Relaxed structures: P4/mmm Ba2Nb5O9(001) on Fm-3m Al(110)

2 cells of Ba2Nb5O9(001) on 3 of Al(110), with [100] along [001]; the film is strained by +1.2% and −4.6% in the plane and +1.4% along its normal. The learned potential PET-MAD placed the film on the substrate, for up to three pairs of terminations. DFT then relaxed up to 6 Å on each side of the interface, with the rest of the substrate held and the rest of the film rigid, and the same atoms of each slab alone.

The interface (27 Al, 4 Ba, 10 Nb and 18 O atoms), relaxed in r2SCAN+rVV10:
59
Lattice="0 3.9777 0 -8.4381 0 0 0 0 38.4" pbc="T T F"
Al -5.626 0.001 7.195
Al -2.813 0.001 7.195
Al 0 0.001 7.195
Al -7.033 1.988 8.515
Al -4.22 1.988 8.515
Al -1.407 1.988 8.515
Al -8.437 3.976 9.987
Al -5.624 3.976 9.987
Al -2.812 3.976 9.987
Al -7.031 1.987 11.357
Al -4.218 1.987 11.357
Al -1.405 1.987 11.357
Al -5.625 0 12.797
Al -2.813 0 12.797
Al 0 0 12.797
Al -7.033 1.989 14.276
Al -4.227 1.989 14.268
Al -1.401 1.989 14.268
Al -5.584 3.977 15.603
Al -0.045 3.977 15.603
Al -2.815 0 15.65
Al -7.035 1.989 17.071
Al -4.142 1.988 17.152
Al -1.488 1.988 17.15
Al -5.609 0 18.298
Al -0.023 0 18.298
Al -2.816 3.975 18.913
O -2.817 3.97 20.816
O -4.947 1.98 20.993
O -0.689 1.98 20.993
Nb -5.018 3.969 20.985
Nb -0.615 3.968 20.986
O -7.036 3.969 21.072
O -2.817 1.98 23.05
Nb -2.818 3.969 22.973
O -7.036 1.98 23.149
Nb -4.923 1.979 23.062
Nb -0.709 1.979 23.062
Nb -7.035 3.968 23.14
Nb -4.91 3.969 25.096
O -2.817 3.969 25.14
Nb -0.724 3.969 25.096
O -4.904 1.98 25.208
O -0.731 1.98 25.207
O -7.036 3.969 25.254
Ba -7.035 1.981 27.135
Ba -2.816 1.981 27.135
O -4.927 3.969 27.277
O -0.708 3.969 27.277
O -4.925 1.979 29.281
O -0.706 1.979 29.281
O -7.036 3.968 29.295
Nb -4.926 3.968 29.27
O -2.817 3.968 29.295
Nb -0.707 3.968 29.27
Ba -7.028 1.981 31.186
Ba -2.809 1.981 31.186
O -4.931 3.966 31.272
O -0.712 3.966 31.272

The strained slab of P4/mmm Ba2Nb5O9(001) alone (4 Ba, 10 Nb and 18 O atoms), relaxed in r2SCAN+rVV10:
32
Lattice="0 3.9777 0 -8.4381 0 0 0 0 24" pbc="T T F"
O -4.933 1.976 6.865
O -0.714 1.976 6.865
O -7.042 3.965 6.889
O -2.823 3.965 6.889
Nb -4.93 3.965 6.961
Nb -0.711 3.965 6.961
Nb -4.932 1.977 8.944
Nb -0.713 1.977 8.944
Nb -7.043 3.965 8.934
Nb -2.824 3.965 8.934
O -7.042 1.976 9.039
O -2.822 1.976 9.039
Nb -4.932 3.965 11.021
Nb -0.713 3.965 11.021
O -4.933 1.976 11.094
O -0.714 1.976 11.094
O -7.042 3.965 11.104
O -2.823 3.965 11.104
Ba -7.042 1.976 13.032
Ba -2.823 1.976 13.032
O -4.934 3.964 13.175
O -0.715 3.964 13.175
O -4.932 1.973 15.178
O -0.713 1.973 15.178
O -7.043 3.963 15.192
Nb -4.932 3.963 15.167
O -2.824 3.963 15.192
Nb -0.713 3.963 15.167
Ba -7.035 1.976 17.084
Ba -2.816 1.976 17.084
O -4.938 3.961 17.169
O -0.719 3.961 17.169

The interface (27 Al, 4 Ba, 10 Nb and 18 O atoms), relaxed in r2SCAN+rVV10:
59
Lattice="0 3.9777 0 -8.4381 0 0 0 0 38.4" pbc="T T F"
Al -5.626 0.001 7.166
Al -2.813 0.001 7.166
Al 0 0.001 7.166
Al -7.033 1.988 8.485
Al -4.22 1.988 8.485
Al -1.407 1.988 8.485
Al -8.437 3.976 9.958
Al -5.624 3.976 9.958
Al -2.812 3.976 9.958
Al -7.031 1.987 11.328
Al -4.218 1.987 11.328
Al -1.405 1.987 11.328
Al -5.625 0 12.768
Al -2.813 0 12.768
Al 0 0 12.768
Al -1.415 1.99 14.242
Al -7.033 1.99 14.263
Al -4.234 1.99 14.265
Al -8.405 0.001 15.572
Al -2.874 0.001 15.579
Al -5.638 0.001 15.691
Al -1.432 1.991 17.018
Al -6.977 1.991 17.205
Al -4.32 1.991 17.216
Al -0.032 0.002 18.232
Al -2.833 0.002 18.25
Al -5.673 0.002 18.936
O -5.691 0.003 20.811
Ba -7.883 1.992 20.962
Ba -3.517 1.992 20.97
O -1.481 0.003 21.112
Nb -5.701 0.003 22.943
O -5.702 1.992 22.865
O -7.789 0.003 22.976
O -3.612 0.003 22.981
Nb -1.482 0.003 22.997
O -1.482 1.992 23.063
O -5.703 0.003 24.916
O -1.481 0.004 25.017
Ba -7.814 1.992 25.042
Ba -3.591 1.992 25.043
O -7.814 0.003 27.026
O -3.595 0.003 27.026
O -5.705 1.992 27.013
O -1.486 1.992 27.013
Nb -5.701 0.003 27.113
Nb -1.482 0.003 27.113
O -7.81 1.991 29.067
O -3.591 1.991 29.067
Nb -7.817 0.002 29.21
Nb -3.599 0.002 29.21
Nb -5.702 1.988 29.184
Nb -1.483 1.988 29.184
Nb -5.695 0.009 31.156
Nb -1.476 0.009 31.156
O -7.816 0.006 31.251
O -3.597 0.006 31.251
O -5.712 1.996 31.297
O -1.493 1.996 31.297

The strained slab of P4/mmm Ba2Nb5O9(001) alone (4 Ba, 10 Nb and 18 O atoms), relaxed in r2SCAN+rVV10:
32
Lattice="0 3.9777 0 -8.4381 0 0 0 0 24" pbc="T T F"
O -5.723 0.005 6.877
O -1.504 0.005 6.877
Ba -7.831 1.995 6.896
Ba -3.612 1.995 6.896
O -7.832 0.005 8.817
Nb -5.722 0.005 8.834
O -3.613 0.005 8.817
Nb -1.503 0.005 8.834
O -5.722 1.994 8.832
O -1.503 1.994 8.832
O -5.722 0.005 10.836
O -1.503 0.005 10.836
Ba -7.833 1.993 10.963
Ba -3.614 1.993 10.963
O -7.836 0.004 12.901
O -3.617 0.004 12.901
O -5.726 1.993 12.888
O -1.507 1.993 12.888
Nb -5.722 0.005 12.988
Nb -1.503 0.005 12.988
O -7.832 1.992 14.942
O -3.613 1.992 14.942
Nb -7.839 0.003 15.085
Nb -3.62 0.003 15.085
Nb -5.723 1.99 15.058
Nb -1.504 1.99 15.058
Nb -5.717 0.011 17.031
Nb -1.498 0.011 17.031
O -7.837 0.007 17.126
O -3.618 0.007 17.126
O -5.733 1.998 17.172
O -1.514 1.998 17.172
